Relaxed structures from a DFT study of the Σ3 (331)/(5 5 11)[1-10] asymmetric tilt grain boundary in fcc Ir

They can include metastable forms and reference structures, such as a clean host or a free molecule. Learned potentials proposed many of the starting structures, and made any amorphous part.

One form of the boundary (Ir100), relaxed in r2SCAN:
100
Lattice="2.7188 0 0 1.3594 17.7765 0.0021 0 2.7317 29.7453" pbc="T T T"
Ir 0.68 8.888 0
Ir 2.039 14.828 0.041
Ir 0.68 5.133 0.851
Ir 2.039 11.079 0.896
Ir 3.399 16.997 0.912
Ir 0.68 1.386 1.742
Ir 2.039 7.323 1.743
Ir 3.399 13.265 1.781
Ir 2.039 3.569 2.594
Ir 3.399 9.517 2.641
Ir 2.039 15.448 2.714
Ir 0.68 5.751 3.47
Ir 2.039 11.727 3.543
Ir 3.399 17.604 3.582
Ir 0.68 1.976 4.36
Ir 2.039 7.938 4.365
Ir 3.399 13.921 4.458
Ir 2.039 4.157 5.224
Ir 3.399 10.129 5.264
Ir 2.039 16.152 5.467
Ir 0.68 6.325 6.103
Ir 2.039 12.317 6.164
Ir 2.039 1.749 6.614
Ir 2.039 8.483 6.995
Ir 3.399 14.525 7.083
Ir 0.68 3.916 7.538
Ir 3.399 17.152 7.837
Ir 3.399 10.652 7.885
Ir 2.039 6.09 8.425
Ir 2.039 12.834 8.766
Ir 0.68 1.559 8.913
Ir 0.68 8.294 9.319
Ir 3.399 14.972 9.646
Ir 2.039 3.781 9.867
Ir 2.039 10.476 10.211
Ir 2.039 17.128 10.354
Ir 0.68 5.98 10.756
Ir 3.399 12.657 11.092
Ir 2.039 1.523 11.318
Ir 2.039 8.17 11.642
Ir 2.039 14.848 11.946
Ir 0.68 3.698 12.231
Ir 3.399 10.358 12.532
Ir 3.399 17.03 12.769
Ir 2.039 5.88 13.109
Ir 2.039 12.545 13.42
Ir 0.68 1.421 13.689
Ir 0.68 8.064 13.987
Ir 3.399 14.735 14.284
Ir 2.039 3.596 14.602
Ir 2.039 10.256 14.873
Ir 2.039 16.915 15.143
Ir 0.68 5.777 15.461
Ir 3.399 12.448 15.758
Ir 3.399 19.091 16.056
Ir 2.039 7.967 16.325
Ir 2.039 14.632 16.636
Ir 0.68 3.482 16.976
Ir 0.68 10.154 17.213
Ir 3.399 16.813 17.514
Ir 2.039 5.664 17.799
Ir 2.039 12.342 18.103
Ir 2.039 18.989 18.427
Ir 0.68 7.855 18.653
Ir 3.399 14.532 18.989
Ir 2.039 3.384 19.391
Ir 2.039 10.036 19.534
Ir 2.039 16.731 19.878
Ir 0.68 5.54 20.099
Ir 3.399 12.218 20.426
Ir 3.399 18.953 20.832
Ir 2.039 7.678 20.979
Ir 2.039 14.422 21.32
Ir 0.68 3.36 21.908
Ir 0.68 9.86 21.86
Ir 3.399 16.596 22.207
Ir 0.68 5.986 22.662
Ir 2.039 12.029 22.75
Ir 2.039 18.763 23.131
Ir 2.039 8.195 23.581
Ir 3.399 14.187 23.642
Ir 2.039 4.36 24.278
Ir 0.68 10.383 24.481
Ir 2.039 16.355 24.521
Ir 0.68 6.591 25.287
Ir 2.039 12.573 25.38
Ir 3.399 18.536 25.385
Ir 0.68 2.907 26.163
Ir 2.039 8.785 26.202
Ir 3.399 14.761 26.275
Ir 2.039 5.063 27.031
Ir 0.68 10.995 27.104
Ir 2.039 16.943 27.151
Ir 0.68 7.247 27.964
Ir 2.039 13.189 28.002
Ir 3.399 19.126 28.003
Ir 0.68 3.515 28.833
Ir 2.039 9.433 28.849
Ir 3.399 15.379 28.894
Ir 2.039 5.684 29.704

One form of the boundary (Ir101), relaxed in r2SCAN:
101
Lattice="2.7188 0 0 1.3594 17.7765 -0.0062 0 -2.1723 30.1216" pbc="T T T"
Ir 0.68 2.955 0.001
Ir 2.039 8.888 0
Ir 3.399 14.811 -0.002
Ir 2.039 5.137 0.87
Ir 3.399 11.075 0.89
Ir 2.039 16.994 0.89
Ir 0.68 7.318 1.732
Ir 2.039 1.4 1.767
Ir 2.039 13.264 1.779
Ir 0.68 3.596 2.644
Ir 2.039 9.505 2.633
Ir 3.399 15.425 2.662
Ir 0.68 -0.163 3.524
Ir 2.039 5.807 3.528
Ir 3.399 11.678 3.537
Ir 2.039 2.042 4.391
Ir 0.68 7.987 4.406
Ir 2.039 13.799 4.446
Ir 0.68 4.249 5.271
Ir 2.039 10.167 5.255
Ir 3.399 15.984 5.282
Ir 0.68 0.438 6.132
Ir 2.039 6.46 6.164
Ir 3.399 13.299 6.76
Ir 2.039 2.631 7.011
Ir 3.399 8.724 7.03
Ir 2.039 15.78 7.565
Ir 2.039 11.095 7.768
Ir 0.68 4.832 7.895
Ir 2.039 0.234 8.444
Ir 2.039 7.049 8.767
Ir 2.039 13.541 9.043
Ir 0.68 2.455 9.332
Ir 3.399 9.305 9.583
Ir 3.399 15.746 9.908
Ir 2.039 4.673 10.214
Ir 2.039 11.36 10.549
Ir 0.68 0.174 10.786
Ir 0.68 6.878 11.091
Ir 3.399 13.512 11.394
Ir 2.039 2.381 11.668
Ir 2.039 9.05 11.956
Ir 2.039 15.699 12.282
Ir 0.68 4.581 12.546
Ir 3.399 11.227 12.87
Ir 2.039 0.106 13.146
Ir 2.039 6.756 13.441
Ir 2.039 13.41 13.755
Ir 0.68 2.293 14.021
Ir 3.399 8.933 14.317
Ir 3.399 15.592 14.623
Ir 2.039 4.477 14.917
Ir 2.039 11.117 15.204
Ir 0.68 0.002 15.497
Ir 0.68 6.661 15.803
Ir 3.399 13.3 16.1
Ir 2.039 2.184 16.366
Ir 2.039 8.838 16.679
Ir 2.039 15.488 16.974
Ir 0.68 4.366 17.251
Ir 3.399 11.012 17.575
Ir 2.039 -0.106 17.839
Ir 2.039 6.544 18.164
Ir 2.039 13.213 18.453
Ir 0.68 2.081 18.727
Ir 3.399 8.716 19.03
Ir 3.399 15.42 19.335
Ir 2.039 4.234 19.572
Ir 2.039 10.921 19.907
Ir 0.68 -0.152 20.212
Ir 0.68 6.288 20.538
Ir 3.399 13.138 20.788
Ir 2.039 2.053 21.078
Ir 2.039 8.545 21.354
Ir 2.039 15.36 21.677
Ir 3.399 10.762 22.226
Ir 2.039 4.499 22.353
Ir 2.039 -0.186 22.556
Ir 0.68 6.869 23.09
Ir 2.039 12.963 23.11
Ir 0.68 2.294 23.36
Ir 2.039 9.133 23.957
Ir 3.399 15.156 23.989
Ir 0.68 -0.391 24.839
Ir 2.039 5.427 24.865
Ir 3.399 11.344 24.85
Ir 2.039 1.794 25.675
Ir 3.399 7.607 25.715
Ir 2.039 13.552 25.73
Ir 0.68 3.916 26.584
Ir 2.039 9.787 26.593
Ir 3.399 15.757 26.597
Ir 0.68 0.169 27.459
Ir 2.039 6.089 27.488
Ir 3.399 11.998 27.477
Ir 2.039 2.33 28.342
Ir 3.399 8.276 28.389
Ir 2.039 14.193 28.354
Ir 2.039 -1.4 29.23
Ir 0.68 4.518 29.23
Ir 2.039 10.457 29.251

One form of the boundary (Ir102), relaxed in r2SCAN:
102
Lattice="2.7188 0 0 1.3594 17.7765 -0.0001 -1.3594 -2.5289 30.1038" pbc="T T T"
Ir 1.359 0 0
Ir 2.719 5.924 0.017
Ir 2.719 14.04 0.847
Ir 2.719 2.172 0.906
Ir 1.359 8.105 0.882
Ir 2.719 10.283 1.745
Ir 1.359 4.376 1.787
Ir 1.359 16.218 1.763
Ir 1.359 12.463 2.603
Ir 1.359 0.613 2.676
Ir 2.719 6.553 2.659
Ir 2.719 2.834 3.535
Ir 1.359 8.714 3.523
Ir 2.719 14.646 3.484
Ir 1.359 5.035 4.419
Ir 2.719 10.854 4.372
Ir 1.359 16.862 4.5
Ir 1.359 12.973 5.211
Ir 1.359 1.376 5.324
Ir 2.719 7.226 5.308
Ir 2.719 14.981 6.08
Ir 2.719 3.566 6.219
Ir 1.359 9.421 6.196
Ir 2.719 17.17 6.998
Ir 1.359 5.736 7.11
Ir 2.719 11.6 7.078
Ir 0 1.437 7.782
Ir 2.719 7.91 7.989
Ir 1.359 13.835 7.987
Ir 1.359 3.55 8.639
Ir 1.359 10.093 8.867
Ir 1.359 16.738 9.174
Ir 2.719 5.684 9.502
Ir 2.719 12.296 9.745
Ir 1.359 1.188 10.084
Ir 1.359 7.845 10.368
Ir 1.359 14.501 10.571
Ir 0 3.36 10.955
Ir 2.719 10.021 11.236
Ir 2.719 16.653 11.518
Ir 1.359 5.547 11.83
Ir 1.359 12.205 12.102
Ir 0 1.067 12.427
Ir 2.719 7.73 12.701
Ir 2.719 14.385 12.956
Ir 1.359 3.254 13.306
Ir 1.359 9.909 13.575
Ir 1.359 16.567 13.879
Ir 0 5.438 14.178
Ir 2.719 12.095 14.441
Ir 1.359 0.97 14.793
Ir 1.359 7.624 15.052
Ir 1.359 14.278 15.311
Ir 0 3.152 15.662
Ir 2.719 9.81 15.926
Ir 1.359 -1.32 16.225
Ir 1.359 5.338 16.529
Ir 1.359 11.994 16.798
Ir 0 0.862 17.148
Ir 0 7.517 17.403
Ir 2.719 14.18 17.676
Ir 1.359 3.042 18.002
Ir 1.359 9.7 18.274
Ir 0 -1.406 18.586
Ir 0 5.227 18.868
Ir 2.719 11.888 19.148
Ir 1.359 0.747 19.533
Ir 1.359 7.403 19.736
Ir 1.359 14.059 20.02
Ir 0 2.952 20.359
Ir 0 9.564 20.602
Ir 1.359 -1.49 20.93
Ir 1.359 5.154 21.237
Ir 1.359 11.697 21.464
Ir 1.359 1.413 22.117
Ir 0 7.338 22.115
Ir 2.719 13.81 22.321
Ir 0 3.648 23.026
Ir 1.359 9.512 22.994
Ir 0 -1.922 23.106
Ir 1.359 5.826 23.908
Ir 0 11.681 23.885
Ir 0 0.266 24.024
Ir 0 8.021 24.796
Ir 1.359 13.872 24.78
Ir 1.359 2.275 24.893
Ir 1.359 -1.615 25.604
Ir 0 4.394 25.731
Ir 1.359 10.212 25.684
Ir 0 0.602 26.62
Ir 1.359 6.533 26.581
Ir 0 12.413 26.569
Ir 0 8.694 27.445
Ir 1.359 14.635 27.427
Ir 1.359 2.785 27.501
Ir 1.359 -0.97 28.341
Ir 1.359 10.871 28.317
Ir 0 4.965 28.359
Ir 1.359 7.142 29.222
Ir 0 13.075 29.197
Ir 0 1.208 29.256
Ir 0 9.323 30.086
